Relaxed surfaces of LaDy3V4O16 (P-4m2)

Miller indices refer to the conventional cell with roughly a = 7.2 Å, c = 6.3 Å. A slab's termination, or an adsorbate's site, needn't be the most stable one. Unless it was free, the lattice is the bulk crystal's, which may come from another functional.

A (100) slab (6 Dy, 2 La, 32 O and 8 V atoms), relaxed in r2SCAN with the first 20 atoms held:
48
Lattice="6.3401 0 0 0 7.2068 0 0 0 29.1145" pbc="T T F"
La 0 0 12.739
V 3.17 0 12.739
O 2.125 1.349 12.739
O 5.85 2.335 12.739
Dy 1.568 3.603 12.739
V 4.716 3.603 12.739
O 5.85 4.871 12.739
O 2.125 5.858 12.739
O 4.215 0 14.088
O 3.631 3.603 14.063
O 1.098 3.603 15.027
O 0.49 0 15.074
V 1.624 0 16.343
Dy 4.773 0 16.343
O 2.709 1.324 16.343
O 5.242 2.288 16.343
V 0 3.603 16.343
Dy 3.17 3.603 16.343
O 5.242 4.919 16.343
O 2.709 5.883 16.343
O 0.38 0 7.826
O 1.112 3.603 7.953
V 1.564 0 8.995
O 2.709 1.316 8.97
O 2.709 5.891 8.97
O 5.172 2.29 9.102
O 5.172 4.916 9.102
Dy 4.786 0 9.189
Dy 3.081 3.603 9.249
V 6.309 3.603 9.153
O 0.501 0 10.362
O 1.07 3.603 10.511
O 4.222 0 11.39
O 3.607 3.603 11.43
O 0.502 0 17.629
O 1.123 3.603 17.645
O 4.235 0 18.581
O 3.682 3.603 18.584
Dy 1.626 3.603 19.818
V 3.166 0 19.941
La 6.308 0 19.968
O 2.084 1.348 19.997
V 4.723 3.603 19.978
O 2.084 5.859 19.997
O 5.902 2.34 20.062
O 5.902 4.867 20.062
O 4.229 0 21.207
O 3.559 3.603 21.161

A (101) slab (9 Dy, 3 La, 48 O and 12 V atoms), relaxed in r2SCAN with the first 24 atoms held:
72
Lattice="7.2068 0 0 0 9.5986 0 0 0 28.7436" pbc="T T F"
Dy 0 0.447 12.606
Dy 3.603 5.223 12.58
O 2.288 0.757 12.959
O 4.919 0.757 12.959
O 1.349 5.591 12.999
O 5.858 5.591 12.999
O 0 2.758 13.313
O 3.603 7.58 13.255
O 3.603 3.195 13.739
O 0 7.985 13.677
V 3.603 1.482 13.783
V 0 6.282 13.783
V 3.603 7.303 14.944
O 0 0.854 14.989
V 0 2.555 15.002
O 3.603 5.592 15.004
O 3.603 1.22 15.477
O 0 5.959 15.459
O 1.324 3.272 15.817
O 5.883 3.272 15.817
O 2.335 8.052 15.796
O 4.871 8.052 15.796
Dy 3.603 3.576 16.163
La 0 8.375 16.163
O 1.411 1.436 8.052
O 5.795 1.436 8.052
Dy 3.603 1.054 8.234
Dy 0 5.927 8.215
O 2.204 6.264 8.177
O 5.002 6.264 8.177
O 3.603 3.295 8.648
O 0 8.187 8.608
V 0 2.023 8.802
O 0 3.785 8.783
V 3.603 6.846 8.947
O 3.603 8.594 8.958
V 3.603 3.118 10.297
O 0 6.288 10.327
V 0 8.037 10.266
O 3.603 1.368 10.379
O 0 1.729 10.508
O 3.603 6.592 10.659
O 2.324 3.898 11.094
O 4.883 3.898 11.094
O 1.333 8.74 11.074
O 5.874 8.74 11.074
La 0 4.114 11.378
Dy 3.603 8.916 11.431
Dy 3.603 9.495 17.312
Dy 0 4.676 17.374
O 2.271 4.928 17.647
O 4.935 4.928 17.647
O 1.354 0.219 17.73
O 5.853 0.219 17.73
O 3.603 2.239 18.092
O 0 6.973 18.194
O 3.603 7.418 18.341
V 3.603 5.665 18.416
V 0 0.928 18.507
O 0 2.668 18.467
O 3.603 0.18 19.759
V 3.603 1.925 19.791
O 0 5.053 19.904
V 0 6.788 19.906
O 3.603 5.493 20.07
O 0 0.672 20.151
Dy 3.603 7.726 20.478
O 2.253 2.502 20.624
O 4.954 2.502 20.624
O 1.411 7.369 20.669
O 5.795 7.369 20.669
La 0 2.958 20.819

A (210) slab (12 Dy, 4 La, 64 O and 16 V atoms), relaxed in r2SCAN with the first 52 atoms held:
96
Lattice="6.3401 0 0 0 16.1148 0 0 0 30.8722" pbc="T T F"
V 1.624 4.834 12.249
Dy 4.773 4.834 12.249
La 0 12.892 12.249
V 3.17 12.892 12.249
O 1.098 1.023 12.684
O 3.631 9.077 12.676
O 2.709 3.65 12.841
O 2.125 11.686 12.852
O 5.242 2.788 13.272
O 5.85 10.803 13.294
O 0.49 5.402 13.383
O 4.215 13.495 13.455
V 0 1.611 13.861
Dy 3.17 1.611 13.861
Dy 1.568 9.669 13.861
V 4.716 9.669 13.861
O 4.215 5.843 14.266
O 0.49 13.936 14.338
O 5.242 0.435 14.449
O 5.85 8.535 14.428
O 2.125 7.652 14.869
O 2.709 15.688 14.88
O 1.098 2.2 15.037
O 3.631 10.261 15.045
La 0 6.446 15.472
V 3.17 6.446 15.472
V 1.624 14.503 15.472
Dy 4.773 14.503 15.472
O 3.631 2.631 15.899
O 1.098 10.692 15.907
O 2.125 5.24 16.075
O 2.709 13.319 16.064
O 5.85 4.357 16.517
O 5.242 12.457 16.495
O 0.49 15.07 16.606
O 4.215 7.049 16.678
Dy 1.568 3.223 17.084
V 4.716 3.223 17.084
V 0 11.28 17.084
Dy 3.17 11.28 17.084
O 4.215 15.512 17.489
O 0.49 7.49 17.561
O 5.85 2.089 17.651
O 5.242 10.104 17.672
O 2.125 1.206 18.092
O 2.709 9.242 18.103
O 3.631 3.815 18.268
O 1.098 11.869 18.26
La 0 0 18.695
V 3.17 0 18.695
V 1.624 8.057 18.695
Dy 4.773 8.057 18.695
O 4.348 2.793 7.834
O 2.062 4.309 8.363
La 0.03 3.227 9.006
V 3.203 3.242 8.98
O 2.135 1.975 9.542
O 1.256 7.614 9.563
O 3.606 15.578 9.554
O 5.928 1.126 9.967
O 5.109 9.03 10.014
O 4.265 3.906 10.202
V 4.751 0.017 10.612
V 0.013 8.058 10.625
Dy 1.655 0.073 10.737
Dy 3.183 7.993 10.811
O 0.528 4.234 11.1
O 4.25 12.302 11.139
O 5.915 14.959 11.111
O 5.284 6.795 11.216
O 2.08 14.067 11.58
O 2.735 6.023 11.697
O 1.089 8.743 11.836
O 3.686 0.622 11.854
O 1.076 4.291 19.051
O 3.664 12.171 19.109
O 2.123 14.895 19.284
O 2.795 6.953 19.374
O 5.223 6.101 19.737
O 0.509 8.647 19.782
O 4.21 0.648 19.885
O 5.833 14.05 19.862
Dy 3.108 4.841 20.175
Dy 1.572 12.882 20.165
V 0.006 4.905 20.274
V 4.739 12.772 20.37
O 0.485 1.052 20.824
O 5.159 3.779 20.91
O 5.979 11.763 20.919
O 1.133 5.469 21.335
O 2.637 2.99 21.375
O 3.48 13.163 21.44
Dy 4.733 1.797 21.772
V 1.557 1.755 22.023
O 2.813 0.792 22.628
O 0.297 2.206 23.06

A (310) slab (15 Dy, 5 La, 80 O and 20 V atoms), relaxed in r2SCAN with the first 72 atoms held:
120
Lattice="6.3401 0 0 0 22.7898 0 0 0 30.6567" pbc="T T F"
O 2.709 4.675 12.099
O 5.85 16.016 12.117
O 4.215 10.968 12.378
O 1.098 22.374 12.409
V 1.624 3.418 12.518
Dy 4.773 3.418 12.518
Dy 1.568 14.813 12.518
V 4.716 14.813 12.518
O 1.098 7.253 12.627
O 4.215 18.658 12.658
O 2.709 2.162 12.937
O 5.85 13.61 12.919
O 5.242 1.248 13.241
O 2.125 12.674 13.231
O 3.631 7.558 13.541
O 0.49 18.97 13.594
V 0 0 13.657
Dy 3.17 0 13.657
O 0.49 3.819 13.721
La 0 11.395 13.657
V 3.17 11.395 13.657
O 3.631 15.232 13.774
O 2.125 10.116 14.084
O 5.242 21.542 14.073
O 5.85 9.179 14.396
O 2.709 20.627 14.378
O 4.215 4.131 14.657
O 1.098 15.537 14.688
Dy 1.568 7.976 14.797
V 4.716 7.976 14.797
V 1.624 19.371 14.797
Dy 4.773 19.371 14.797
O 1.098 0.416 14.906
O 4.215 11.821 14.937
O 5.85 6.773 15.198
O 2.709 18.115 15.216
O 2.125 5.837 15.51
O 5.242 17.201 15.52
O 3.631 0.721 15.82
La 0 4.558 15.936
V 3.17 4.558 15.936
O 0.49 12.133 15.873
V 0 15.953 15.936
Dy 3.17 15.953 15.936
O 0.49 19.772 16
O 3.631 8.395 16.053
O 2.125 3.279 16.363
O 5.242 14.705 16.352
O 5.85 2.342 16.675
O 2.709 13.79 16.657
O 4.215 20.084 16.936
O 1.098 8.7 16.967
Dy 1.568 1.139 17.076
V 4.716 1.139 17.076
V 1.624 12.534 17.076
Dy 4.773 12.534 17.076
O 4.215 4.984 17.216
O 1.098 16.369 17.185
O 2.709 11.278 17.495
O 5.85 22.726 17.477
O 5.242 10.364 17.799
O 2.125 21.79 17.789
O 3.631 16.674 18.099
O 0.49 5.296 18.152
V 0 9.116 18.215
Dy 3.17 9.116 18.215
La 0 20.511 18.215
V 3.17 20.511 18.215
O 3.631 1.558 18.332
O 0.49 12.935 18.279
O 5.242 7.868 18.631
O 2.125 19.231 18.642
O 4.347 2.044 7.852
O 2.064 3.466 8.605
La 0.028 2.308 9.078
V 3.202 2.317 9.053
O 3.602 21.291 9.081
O 2.13 0.982 9.421
O 5.922 0.092 9.725
O 1.258 6.551 10.201
O 4.233 17.845 10.169
V 4.749 21.691 10.205
Dy 1.654 21.728 10.342
O 4.263 2.787 10.361
O 5.922 20.462 10.521
O 5.12 7.881 10.895
O 2.088 19.503 10.892
O 0.524 2.971 11.304
V 0.015 6.806 11.322
O 3.574 14.428 11.352
V 3.152 18.226 11.362
La 6.294 18.256 11.364
Dy 3.179 6.746 11.521
O 3.687 22.107 11.523
O 5.267 5.479 11.715
O 2.046 16.928 11.698
O 2.728 7.036 19.059
O 1.057 1.946 19.158
Dy 1.561 17.122 19.23
O 5.839 18.338 19.152
Dy 4.771 5.721 19.268
V 1.553 5.791 19.434
O 1.145 9.512 19.369
V 4.718 17.008 19.44
O 4.208 20.995 19.481
O 5.941 15.897 19.782
O 2.696 4.573 19.905
O 5.162 3.633 20.069
Dy 3.068 2.35 20.348
V 6.305 2.389 20.441
O 0.387 6.171 20.549
O 0.473 21.302 20.458
O 3.456 17.199 20.561
O 5.134 1.183 20.925
O 2.616 0.355 21.287
Dy 4.717 21.893 21.501
O 1.078 2.807 21.58
V 1.538 21.826 21.748
O 2.794 20.785 22.206
O 0.274 22.116 22.838

A (110) slab (6 Dy, 2 La, 32 O and 8 V atoms), relaxed in r2SCAN with the first 16 atoms held:
48
Lattice="6.3401 0 0 0 10.1919 0 0 0 25.1737" pbc="T T F"
La 0 0 11.304
V 3.17 0 11.304
V 0 5.096 11.304
Dy 3.17 5.096 11.304
O 5.242 4.166 12.235
O 1.098 6.026 12.235
O 4.215 0.954 12.258
O 2.125 9.238 12.258
O 2.709 3.484 12.916
O 3.631 6.708 12.916
O 0.49 1.651 12.956
O 5.85 8.541 12.956
V 1.624 2.548 13.852
Dy 4.773 2.548 13.852
Dy 1.568 7.644 13.852
V 4.716 7.644 13.852
O 3.493 1.933 7.773
O 6.002 3.425 7.83
O 0.338 6.767 7.83
O 2.847 8.259 7.773
V 4.755 2.642 8.661
V 1.585 7.55 8.661
Dy 1.586 2.602 8.891
Dy 4.754 7.59 8.891
O 5.843 1.587 9.548
O 0.497 8.605 9.548
O 3.687 3.607 9.674
O 2.653 6.585 9.674
O 2.125 0.977 10.367
O 1.108 4.139 10.414
O 5.232 6.053 10.414
O 4.215 9.215 10.367
O 2.732 1.593 14.751
O 0.524 3.478 14.759
O 5.816 6.714 14.759
O 3.608 8.599 14.751
O 5.275 1.022 15.461
O 4.242 4.07 15.504
O 2.098 6.122 15.504
O 1.065 9.17 15.461
Dy 3.17 0 16.209
V 0 0 16.411
La 0 5.096 16.42
V 3.17 5.096 16.433
O 1.248 0.743 17.284
O 5.092 9.449 17.284
O 2.03 4.289 17.368
O 4.31 5.903 17.368
